Relaxed structures: P63/mmc Tl(10-10) on P63mc GaN(11-20)

3 cells of Tl(10-10) on 2 of GaN(11-20), with [0001] along [1-100]; the film is strained by −0.4% and −1.2% in the plane and +1.7% along its normal. The learned potential PET-MAD placed the film on the substrate, for up to three pairs of terminations. DFT then relaxed up to 6 Å on each side of the interface, with the rest of the substrate held and the rest of the film rigid, and the same atoms of each slab alone.

The interface (Ga48N48Tl24), relaxed in r2SCAN+rVV10:
120
Lattice="0 5.512 0 -10.3655 0 0 0 0 43.2" pbc="T T F"
N -7.115 0.934 6.721
N -1.933 0.934 6.721
N -9.708 4.575 6.722
N -4.525 4.575 6.722
Ga -5.309 0.725 6.95
Ga -0.126 0.725 6.95
Ga -7.901 4.783 6.948
Ga -2.718 4.783 6.948
N -9.723 1.835 8.309
N -4.54 1.835 8.309
Ga -7.774 1.857 8.27
Ga -2.591 1.857 8.27
N -7.133 3.675 8.308
Ga -5.184 3.653 8.27
N -1.95 3.675 8.308
Ga -0.002 3.653 8.27
N -7.143 0.927 9.898
Ga -5.188 0.911 9.926
N -1.96 0.927 9.898
Ga -0.005 0.911 9.926
N -9.734 4.583 9.898
Ga -7.779 4.6 9.926
N -4.551 4.583 9.898
Ga -2.597 4.6 9.926
N -9.727 1.837 11.493
Ga -7.774 1.837 11.493
N -4.544 1.837 11.493
Ga -2.592 1.837 11.493
N -7.135 3.675 11.493
Ga -5.183 3.675 11.493
N -1.953 3.675 11.493
Ga 0 3.675 11.493
N -7.135 0.919 13.084
Ga -5.183 0.919 13.084
N -1.953 0.919 13.084
Ga 0 0.919 13.084
N -9.727 4.593 13.084
Ga -7.774 4.593 13.084
N -4.544 4.593 13.084
Ga -2.592 4.593 13.084
N -9.727 1.837 14.675
Ga -7.774 1.837 14.675
N -4.544 1.837 14.675
Ga -2.592 1.837 14.675
N -7.135 3.675 14.675
Ga -5.183 3.675 14.675
N -1.953 3.675 14.675
Ga 0 3.675 14.675
N -7.135 0.919 16.266
Ga -5.183 0.919 16.266
N -1.953 0.919 16.266
Ga 0 0.919 16.266
N -9.727 4.593 16.266
Ga -7.774 4.593 16.266
N -4.544 4.593 16.266
Ga -2.592 4.593 16.266
N -9.727 1.837 17.857
Ga -7.774 1.837 17.857
N -4.544 1.837 17.857
Ga -2.592 1.837 17.857
N -7.135 3.675 17.857
Ga -5.183 3.675 17.857
N -1.953 3.675 17.857
Ga 0 3.675 17.857
N -7.134 0.915 19.443
Ga -5.182 0.919 19.446
N -1.954 0.918 19.449
Ga -0.004 0.918 19.447
N -9.727 4.595 19.442
Ga -7.776 4.593 19.442
N -4.545 4.595 19.447
Ga -2.594 4.594 19.448
N -9.732 1.834 21.033
Ga -7.782 1.839 21.02
N -4.545 1.84 21.026
Ga -2.595 1.839 21.042
N -7.135 3.672 21.021
Ga -5.183 3.674 21.036
N -1.958 3.677 21.033
Ga -0.009 3.669 21.02
N -7.121 0.906 22.619
Ga -5.168 0.928 22.636
N -1.959 0.912 22.643
Ga -0.014 0.912 22.65
N -9.717 4.605 22.608
Ga -7.767 4.593 22.621
N -4.546 4.602 22.638
Ga -2.597 4.59 22.651
Ga -7.854 1.944 24.066
Ga -0.044 3.577 24.091
N -9.712 1.83 24.195
N -4.534 1.862 24.189
Ga -2.635 1.892 24.202
Ga -5.25 3.618 24.175
N -7.145 3.673 24.19
N -1.92 3.661 24.189
Tl -8.602 5.111 25.988
Tl -5.23 0.274 26.076
Tl -1.875 5.296 26.173
Tl -0.155 2.459 27.138
Tl -7.062 2.543 27.33
Tl -3.653 2.823 27.354
Tl -0.478 5.296 29.272
Tl -7.396 5.373 29.271
Tl -3.95 5.465 29.278
Tl -9.083 2.616 30.351
Tl -2.144 2.566 30.376
Tl -5.599 2.676 30.389
Tl -9.101 5.383 32.381
Tl -5.645 5.383 32.381
Tl -2.19 5.383 32.381
Tl -7.367 2.626 33.413
Tl -3.912 2.626 33.413
Tl -0.457 2.626 33.413
Tl -7.377 5.382 35.442
Tl -3.922 5.382 35.442
Tl -0.467 5.382 35.442
Tl -9.1 2.628 36.461
Tl -5.645 2.628 36.461
Tl -2.19 2.628 36.461

The strained slab of P63/mmc Tl(10-10) alone (Tl24), relaxed in r2SCAN+rVV10:
24
Lattice="0 5.512 0 -10.3655 0 0 0 0 24" pbc="T T F"
Tl -1.927 5.349 6.855
Tl -8.838 5.35 6.856
Tl -5.383 5.352 6.855
Tl -7.109 2.594 7.772
Tl -3.655 2.594 7.772
Tl -0.2 2.593 7.773
Tl -7.171 5.348 9.86
Tl -3.716 5.349 9.86
Tl -0.261 5.348 9.861
Tl -8.903 2.591 10.901
Tl -5.447 2.591 10.901
Tl -1.992 2.592 10.901
Tl -9.165 5.346 12.989
Tl -5.71 5.346 12.989
Tl -2.255 5.346 12.989
Tl -7.431 2.589 14.02
Tl -3.976 2.589 14.02
Tl -0.521 2.589 14.02
Tl -7.441 5.345 16.05
Tl -3.986 5.345 16.05
Tl -0.531 5.345 16.05
Tl -9.165 2.591 17.069
Tl -5.709 2.591 17.069
Tl -2.254 2.591 17.069
